Relaxed surfaces of MoO3 (I23)

Miller indices refer to the conventional cell with roughly a = 7.6 Å. A slab's termination, or an adsorbate's site, needn't be the most stable one. Unless it was free, the lattice is the bulk crystal's, which may come from another functional.

A (100) slab (12 Mo and 36 O atoms), relaxed in r2SCAN:
48
Lattice="7.5333 0 0 0 7.5333 0 0 0 25.926" pbc="T T F"
O 5.572 1.876 6.934
O 1.961 5.657 6.934
Mo 5.802 1.727 8.577
Mo 1.731 5.806 8.577
O 0.069 1.871 8.73
O 7.465 5.662 8.73
O 1.869 0.069 8.816
O 5.664 7.464 8.816
O 1.872 3.757 8.949
O 5.661 3.776 8.949
O 3.757 1.871 9.046
O 3.776 5.663 9.046
Mo 2.001 2.015 9.329
Mo 5.532 5.518 9.329
O 5.762 1.869 10.944
O 1.771 5.664 10.944
O 1.789 1.906 11.02
O 5.745 5.627 11.02
Mo 5.489 2.014 12.635
Mo 2.045 5.519 12.635
O 3.757 1.673 12.809
O 3.776 5.86 12.809
O 2.097 3.762 12.905
O 5.436 3.772 12.905
O 5.864 0.005 13.021
O 1.669 7.528 13.021
O 7.524 2.094 13.117
O 0.01 5.439 13.117
Mo 1.722 1.752 13.291
Mo 5.811 5.781 13.291
O 5.555 1.86 14.906
O 1.978 5.673 14.906
O 1.996 1.898 14.982
O 5.538 5.636 14.982
Mo 5.768 1.752 16.597
Mo 1.766 5.782 16.597
O 7.524 1.896 16.88
O 0.009 5.637 16.88
O 5.639 0.01 16.977
O 1.894 7.524 16.977
O 5.636 3.698 17.11
O 1.898 3.836 17.11
O 3.835 1.896 17.196
O 3.698 5.637 17.196
Mo 2.036 2.04 17.349
Mo 5.497 5.494 17.349
O 1.805 1.891 18.992
O 5.728 5.643 18.992

A (100) slab (12 Mo and 36 O atoms), relaxed in r2SCAN with the first 16 atoms held:
48
Lattice="7.5333 0 0 0 7.5333 0 0 0 24.3213" pbc="T T F"
O 1.651 2.185 11.103
O 5.882 2.185 11.057
O 1.651 5.348 11.057
O 5.882 5.348 11.103
O 5.952 0.023 12.731
O 3.744 1.651 12.661
O 3.79 5.882 12.661
O 1.582 7.51 12.731
Mo 5.438 2.095 12.751
Mo 2.095 5.438 12.751
Mo 1.671 1.671 13.175
O 2.185 3.744 13.195
O 5.348 3.79 13.195
Mo 5.862 5.862 13.175
O 7.51 2.115 13.265
O 0.023 5.418 13.265
O 5.56 1.462 7.108
O 1.973 6.072 7.108
O 2.179 1.699 7.229
O 5.354 5.834 7.229
Mo 5.781 1.663 8.745
Mo 1.752 5.87 8.745
O 5.618 3.686 8.843
O 1.915 3.847 8.843
O 0.05 1.862 8.924
Mo 2.076 2.029 8.861
Mo 5.458 5.504 8.861
O 7.484 5.671 8.924
O 3.851 1.924 9.324
O 3.682 5.61 9.324
O 1.883 0.048 9.378
O 5.65 7.486 9.378
O 2.104 1.672 15.177
O 5.479 1.73 15.183
O 2.054 5.803 15.183
O 5.43 5.861 15.177
Mo 1.923 1.839 16.895
Mo 5.631 1.875 16.857
Mo 1.903 5.658 16.857
Mo 5.61 5.694 16.895
O 0.017 1.882 17.138
O 7.516 5.652 17.138
O 1.884 3.751 17.15
O 5.649 3.782 17.15
O 1.875 0.004 17.385
O 3.765 1.891 17.392
O 3.769 5.642 17.392
O 5.658 7.53 17.385
